Relaxed crystal structures

B2SeS2 (P-4m2), relaxed in r2SCAN+rVV10:
{"group": "P-4m2", "cell": {"a": 3.197, "c": 8.485}, "sites": [["B", "2g", 0, 0.5, 0.16], ["Se", "1a", 0, 0, 0], ["S", "2f", 0.5, 0.5, 0.2825]]}

B2SeS2 (C2), relaxed in r2SCAN+rVV10:
{"group": "C2", "cell": {"a": 5.241, "b": 9.18, "c": 11.337, "beta": 94.2}, "sites": [["B", "4c", 0.0123, 0, 0.075], ["B", "4c", 0.0129, 0.334, 0.0751], ["B", "4c", 0.0123, 0.6672, 0.0753], ["S", "4c", 0.3575, 0.0003, 0.1492], ["S", "4c", 0.3578, 0.334, 0.1495], ["S", "4c", 0.3585, 0.667, 0.1485], ["Se", "2b", 0, 0.2866, 0.5], ["Se", "4c", 0.3437, 0.1341, 0.5709]]}

B2SeS2 (Cc), relaxed in r2SCAN+rVV10:
{"group": "Cc", "cell": {"a": 9.915, "b": 5.72, "c": 6.089, "beta": 120.55}, "sites": [["B", "4a", 0.213, 0.9333, 0.125], ["B", "4a", 0.0446, 0.4177, 0.1386], ["Se", "4a", 0.0094, 0.1036, -0.0232], ["S", "4a", 0.3385, 0.0676, -0.0012], ["S", "4a", 0.6622, 0.0971, 0.0149]]}

B2SeS2 (P21/c), relaxed in r2SCAN+rVV10:
{"group": "P2_1/c", "cell": {"a": 4.026, "b": 11.058, "c": 21.476, "beta": 118.62}, "sites": [["B", "4e", -0.0595, 0.5386, 0.1786], ["B", "4e", 0.0113, 0.2949, 0.2396], ["B", "4e", -0.063, 0.3211, 0.0978], ["B", "4e", -0.033, 0.0966, 0.0072], ["S", "4e", -0.0098, 0.4557, 0.2542], ["S", "4e", -0.1085, 0.4833, 0.0955], ["S", "4e", 0.0021, 0.214, 0.166], ["S", "4e", 0.0472, -0.0235, 0.0708], ["Se", "4e", -0.0685, 0.7157, 0.174], ["Se", "4e", -0.0893, 0.2703, 0.0079]]}

B2SeS2 (R-3), relaxed in r2SCAN+rVV10:
{"group": "R-3", "cell": {"a": 14.92, "c": 8.788}, "sites": [["B", "18f", 0.0618, 0.0754, 0.1527], ["B", "18f", -0.0215, 0.099, 0.0371], ["S", "18f", 0.1268, 0.1698, 0.3088], ["S", "18f", -0.0354, 0.2127, 0.0853], ["Se", "18f", 0.0058, 0.2157, 0.3296]]}

B2SeS2 (C2), relaxed in r2SCAN+rVV10:
{"group": "C2", "cell": {"a": 5.241, "b": 9.179, "c": 53.299, "beta": 90.53}, "sites": [["B", "4c", 0.0021, 0.0005, 0.0159], ["B", "4c", 0.0021, 0.3338, 0.0159], ["B", "4c", 0.0021, 0.6671, 0.0159], ["S", "4c", 0.3373, 0.0005, 0.0316], ["S", "4c", 0.3373, 0.3338, 0.0316], ["S", "4c", 0.3373, 0.6671, 0.0316], ["S", "4c", 0.0095, 0.0008, 0.0964], ["S", "4c", 0.0095, 0.3341, 0.0964], ["S", "4c", 0.0095, 0.6675, 0.0964], ["B", "4c", 0.3447, 0.0008, 0.1121], ["B", "4c", 0.3447, 0.3341, 0.1121], ["B", "4c", 0.3447, 0.6675, 0.1121], ["B", "4c", 0.3489, 0.0008, 0.1439], ["B", "4c", 0.3489, 0.3341, 0.1439], ["B", "4c", 0.3489, 0.6675, 0.1439], ["S", "4c", 0.6841, 0.0008, 0.1596], ["S", "4c", 0.6841, 0.3341, 0.1596], ["S", "4c", 0.6841, 0.6675, 0.1596], ["S", "4c", 0.3549, 0.0004, 0.2244], ["S", "4c", 0.355, 0.3336, 0.2244], ["S", "4c", 0.3551, 0.667, 0.2244], ["B", "4c", 0.6901, 0.0002, 0.24], ["B", "4c", 0.6904, 0.3337, 0.24], ["B", "4c", 0.6901, 0.667, 0.2401], ["B", "4c", 0.694, 0, 0.2719], ["B", "4c", 0.6951, 0.3338, 0.2719], ["B", "4c", 0.6941, 0.6672, 0.272], ["S", "4c", 0.0289, 0.0001, 0.2876], ["S", "4c", 0.0295, 0.3338, 0.2878], ["S", "4c", 0.0303, 0.6671, 0.2875], ["Se", "4c", 0.2939, 0.0934, 0.3455], ["Se", "4c", 0.6309, 0.1994, 0.3687], ["Se", "4c", 0.9672, 0.022, 0.3737], ["Se", "4c", 1.0246, 0.3756, 0.4141], ["Se", "4c", 0.3578, 0.2696, 0.4384], ["Se", "4c", 0.6973, 0.4397, 0.4433], ["Se", "4c", 0.6693, 0.0551, 0.4847], ["Se", "2b", 0, 0.2068, 0.5]]}

B2SeS2 (C2/c), relaxed in r2SCAN+rVV10:
{"group": "C2/c", "cell": {"a": 8.921, "b": 8.92, "c": 16.868, "beta": 97.59}, "sites": [["B", "4e", 0, 0.0584, 0.25], ["B", "4e", 0, 0.5667, 0.25], ["B", "8f", 0.2458, 0.8126, 0.25], ["B", "8f", 0.0334, 0.8125, 0.3839], ["B", "8f", 0.2833, 0.0625, 0.383], ["S", "8f", 0.8907, 0.9394, 0.3204], ["S", "8f", 0.1444, 0.6857, 0.3203], ["S", "8f", 0.1405, 0.189, 0.3179], ["S", "8f", 0.3934, 0.9361, 0.3178], ["Se", "8f", 0.1773, 0.938, 0.4572], ["Se", "8f", 0.9263, 0.687, 0.4572]]}

B2SeS2 (I-42d), relaxed in r2SCAN+rVV10:
{"group": "I-42d", "cell": {"a": 9.377, "c": 17.478}, "sites": [["B", "8d", 0.2203, 0.25, 0.125], ["B", "8c", 0, 0, 0.1252], ["B", "16e", 0.2363, 0.0165, -0.0033], ["S", "16e", 0.1122, 0.1336, -0.0659], ["S", "16e", 0.1068, 0.1319, 0.1904], ["Se", "16e", 0.3604, 0.1409, 0.0609]]}

B2SeS2 (I-42d), relaxed in r2SCAN+rVV10:
{"group": "I-42d", "cell": {"a": 9.696, "c": 17.059}, "sites": [["B", "8d", 0.2255, 0.25, 0.125], ["B", "8c", 0, 0, 0.1269], ["B", "16e", 0.2287, 0.0229, 0.0037], ["S", "16e", 0.1095, 0.1271, -0.0678], ["Se", "16e", 0.1118, 0.1293, 0.2004], ["S", "16e", 0.3402, 0.1365, 0.0645]]}

B2SeS2 (I-42d), no spin, relaxed in r2SCAN+rVV10:
{"group": "I-42d", "cell": {"a": 9.551, "c": 17.288}, "sites": [["B", "8d", 0.2175, 0.25, 0.125], ["B", "8c", 0, 0, 0.1319], ["B", "16e", 0.2438, 0.026, -0.0001], ["Se", "16e", 0.1147, 0.1439, -0.0713], ["S", "16e", 0.1022, 0.1314, 0.1947], ["S", "16e", 0.3452, 0.1455, 0.0641]]}

B2SeS2 (C2/c), relaxed in r2SCAN+rVV10:
{"group": "C2/c", "cell": {"a": 8.97, "b": 8.972, "c": 16.48, "beta": 95.69}, "sites": [["B", "4e", 0, 0.0746, 0.25], ["B", "4e", 0, 0.5828, 0.25], ["B", "8f", 0.2453, 0.8292, 0.2476], ["B", "8f", 0.0406, 0.8156, 0.3935], ["B", "8f", 0.2902, 0.0649, 0.393], ["Se", "8f", 0.8871, 0.9588, 0.3315], ["S", "8f", 0.1434, 0.7002, 0.3189], ["Se", "8f", 0.1355, 0.2066, 0.329], ["S", "8f", 0.3912, 0.9489, 0.3171], ["S", "8f", 0.1838, 0.9346, 0.4588], ["S", "8f", 0.9329, 0.6838, 0.4583]]}

B2SeS2 (I-4), relaxed in r2SCAN+rVV10:
{"group": "I-4", "cell": {"a": 9.525, "c": 17.279}, "sites": [["B", "8g", 0.2235, 0.2598, 0.1241], ["B", "4e", 0, 0, 0.1241], ["B", "4f", 0, 0.5, 0.1224], ["B", "8g", 0.235, 0.0193, -0.002], ["B", "8g", 0.2307, 0.4813, 0.2473], ["S", "8g", 0.1109, 0.1316, -0.0662], ["S", "8g", 0.1122, 0.3716, 0.3172], ["Se", "8g", 0.1163, 0.1282, 0.1972], ["S", "8g", 0.1039, 0.3677, 0.057], ["Se", "8g", 0.3591, 0.1457, 0.0605], ["S", "8g", 0.3425, 0.37, 0.1846]]}
